Relaxed structures from a DFT study of a free-standing (11-20) film of 6 cation layers cut from α (corundum, R-3c) Al2O3; indexed on a 4.8 × 4.8 × 13.0 Å cell, with 4 H2O taken up on each face per 36 Å² cell

They can include metastable forms, forms that only their symmetry keeps from distorting, and reference structures, such as a clean host or a free molecule. Many lattices were held, and may come from another functional. Learned potentials proposed many of the starting structures, and made any amorphous part.

A film (24 Al, 16 H and 44 O atoms), relaxed in r2SCAN+rVV10:
84
Lattice="5.1177 0 0 0.7097 6.946 0 0 0 33.1" pbc="T T F"
H 4.795 1.636 6.99
O 4.967 2.578 7.095
H 0.765 2.625 7.463
H 2.679 2.447 8.293
H 0.85 4.719 8.328
H 4.534 6.599 8.601
H 4.621 2.798 8.711
O 1.976 2.971 8.688
O 3.416 0.552 8.782
H 2.441 0.419 8.914
O 5.573 5.319 8.968
H 2.686 4.359 9.068
O 3.061 5.152 9.543
O 0.864 0.683 9.731
O 4.626 2.836 9.704
Al 1.346 2.41 10.342
Al 4.266 1.043 10.446
Al 4.552 4.571 10.42
Al 1.646 5.933 10.379
O 1.198 4.135 11.114
O 4.965 6.279 11.143
O 2.776 1.746 11.292
O 0.187 1.768 11.872
O 3.772 4.155 12.055
O 2.415 6.277 12.05
Al 1.627 1.037 12.77
Al 3.859 2.464 12.787
Al 1.97 4.506 12.756
Al 4.198 5.92 12.795
O 3.415 0.684 13.501
O 2.07 2.805 13.495
O 0.537 5.215 13.697
O 3.097 5.215 14.235
O 0.858 0.68 14.422
O 4.627 2.808 14.431
Al 1.301 2.45 15.148
Al 1.654 5.923 15.148
Al 4.187 1.036 15.153
Al 4.543 4.509 15.156
O 1.216 4.152 15.876
O 4.982 6.28 15.88
O 2.743 1.742 16.07
O 0.184 1.743 16.608
O 3.775 4.152 16.801
O 2.423 6.279 16.8
Al 1.628 1.036 17.525
Al 3.86 2.451 17.53
Al 1.985 4.508 17.521
Al 4.213 5.923 17.531
O 2.068 2.809 18.246
O 3.418 0.681 18.257
O 0.539 5.213 18.445
O 3.097 5.213 18.984
O 0.854 0.684 19.173
O 4.63 2.81 19.182
Al 4.186 1.04 19.907
Al 1.301 2.466 19.893
Al 4.532 4.506 19.925
Al 1.637 5.921 19.879
O 1.217 4.156 20.635
O 4.973 6.276 20.625
O 2.747 1.78 20.8
O 0.22 1.748 21.376
O 2.39 6.275 21.529
O 3.781 4.145 21.588
Al 1.702 1.028 22.234
Al 3.905 2.383 22.334
Al 2.022 4.58 22.26
Al 4.225 5.936 22.298
O 3.385 0.671 22.915
O 2.095 2.846 22.983
O 0.547 5.192 23.178
H 5.266 4.434 23.676
O 3.108 5.257 23.74
H 0.899 6.899 23.848
O 0.849 0.673 23.916
O 4.704 2.815 23.959
H 2.038 2.868 23.963
H 0.297 1.542 24.098
H 2.755 6.064 24.139
H 4.062 2.802 24.679
H 2.719 4.285 25.071
O 2.495 3.475 25.597
H 1.707 3.671 26.11

A film (24 Al, 16 H and 44 O atoms), relaxed in r2SCAN+rVV10:
84
Lattice="5.1177 0 0 0.7097 6.946 0 0 0 33.1" pbc="T T F"
H 1.921 6.737 6.993
O 1.13 6.935 7.5
H 0.903 6.125 8.026
H 3.966 0.665 8.414
H 2.612 1.924 8.995
H 0.863 4.347 8.954
H 0.872 0.596 9.131
O 3.324 0.651 9.134
O 2.06 2.793 9.178
H 2.719 3.513 9.246
O 5.629 5.153 9.353
H 3.471 5.975 9.416
O 3.072 5.218 9.915
O 0.814 0.619 10.111
O 4.641 2.793 10.179
Al 4.122 1.081 10.759
Al 4.512 4.474 10.795
Al 1.598 5.83 10.833
Al 1.207 2.436 10.86
O 4.955 6.265 11.505
O 1.229 4.135 11.565
O 2.689 1.716 11.718
O 5.28 1.684 12.294
O 3.763 4.135 12.469
O 2.401 6.254 12.459
Al 1.608 0.998 13.2
Al 3.84 2.424 13.186
Al 1.981 4.49 13.214
Al 4.204 5.904 13.168
O 3.396 0.654 13.911
O 2.054 2.78 13.92
O 5.639 5.198 14.11
O 3.078 5.198 14.649
O 0.84 0.655 14.847
O 4.608 2.783 14.837
Al 4.166 1.012 15.564
Al 1.279 2.427 15.567
Al 4.522 4.488 15.563
Al 1.633 5.903 15.572
O 1.195 4.131 16.291
O 4.961 6.258 16.295
O 2.724 1.719 16.486
O 5.283 1.722 17.024
O 3.754 4.129 17.213
O 2.403 6.258 17.217
Al 1.61 1.014 17.942
Al 3.84 2.428 17.944
Al 1.964 4.486 17.938
Al 4.193 5.9 17.945
O 3.398 0.658 18.672
O 2.049 2.786 18.663
O 5.636 5.192 18.858
O 3.076 5.192 19.396
O 0.836 0.662 19.593
O 4.61 2.784 19.598
Al 4.167 1.015 20.324
Al 1.281 2.442 20.308
Al 4.51 4.484 20.337
Al 1.62 5.898 20.299
O 1.194 4.133 21.039
O 4.954 6.255 21.043
O 2.727 1.746 21.222
O 0.197 1.724 21.802
O 2.387 6.257 21.95
O 3.738 4.113 21.98
Al 1.688 1.021 22.648
Al 1.974 4.549 22.674
Al 4.186 5.911 22.715
Al 3.885 2.388 22.752
O 3.403 0.662 23.363
O 2.048 2.814 23.389
O 5.601 5.131 23.551
H 5.226 4.338 24.026
O 2.996 5.296 24.125
H 4.979 0.399 24.181
O 0.838 0.531 24.313
H 2.042 2.778 24.382
O 4.514 2.95 24.406
H 1.954 6.578 24.494
H 5.217 2.428 24.802
H 3.392 4.696 24.764
H 3.302 2.605 25.632
O 2.386 2.56 26
H 2.212 1.619 26.107
